Relaxed structures: Sc2ZrAs2Se2

The amount of Sn in strained Sc2ZrAs2Se2 was varied, by putting it in place of one Sc atom (next to 4 As and 2 Se) in cells of 28 and 14 atoms. In each cell the atoms and the lattice normal to the strained plane relaxed.

Sc2ZrAs2Se2 (Pmmm), under +4.5% of biaxial strain in the (010) plane ({001} on the underlying tetragonal axes), relaxed in PBEsol (GPAW):
{"group": "Pmmm", "cell": {"a": 5.285, "b": 5.576, "c": 5.607}, "sites": [["As", "1d", 0.5, 0, 0.5], ["As", "1f", 0.5, 0.5, 0], ["Sc", "1c", 0, 0, 0.5], ["Sc", "1h", 0.5, 0.5, 0.5], ["Se", "1a", 0, 0, 0], ["Se", "1g", 0, 0.5, 0.5], ["Zr", "1b", 0.5, 0, 0]]}

Sn substituting for Sc (next to 4 As and 2 Se) in Sc2ZrAs2Se2 (Pmmm), under +4.5% of biaxial strain in the (010) plane ({001} on the underlying tetragonal axes), 12.5% Sn, relaxed in PBEsol (GPAW):
{"group": "Immm", "cell": {"a": 10.658, "b": 11.151, "c": 11.213}, "sites": [["As", "4g", 0, 0.245, 0], ["As", "4h", 0, 0.25, 0.5], ["As", "4i", 0, 0, 0.2497], ["As", "4j", 0, 0.5, 0.257], ["Sc", "2a", 0, 0, 0], ["Sc", "2b", 0, 0.5, 0.5], ["Sc", "2c", 0, 0, 0.5], ["Sc", "8n", 0.2495, 0.2512, 0.5], ["Se", "4e", 0.2498, 0.5, 0.5], ["Se", "4f", 0.2414, 0, 0.5], ["Se", "8k", 0.25, 0.25, 0.25], ["Sn", "2d", 0, 0.5, 0], ["Zr", "8l", 0, 0.2467, 0.253]]}

Sn substituting for Sc (next to 4 As and 2 Se) in Sc2ZrAs2Se2 (Pmmm), under +4.5% of biaxial strain in the (010) plane ({001} on the underlying tetragonal axes), 25% Sn, relaxed in PBEsol (GPAW):
14
Lattice="-0.0403 5.5755 -5.3178 -0.0403 -5.5755 -5.3178 -5.6469 0 -5.3591" pbc="T T T"
Sc -2.844 0.059 -10.662
Se -5.622 -5.344 -10.597
Se -5.622 -0.216 -10.597
Sn -3.164 -2.78 -8.078
Sc -3.129 2.796 -8.101
As -0.2 -2.78 -7.993
As -2.892 0.066 -8
As -2.892 5.525 -8
Zr -0.077 -0.126 -7.927
As -0.457 2.796 -7.531
Se -2.134 2.796 -5.618
Se -2.767 -2.78 -5.377
Sc -2.803 -0.044 -5.344
Zr -0.037 0.141 -2.609
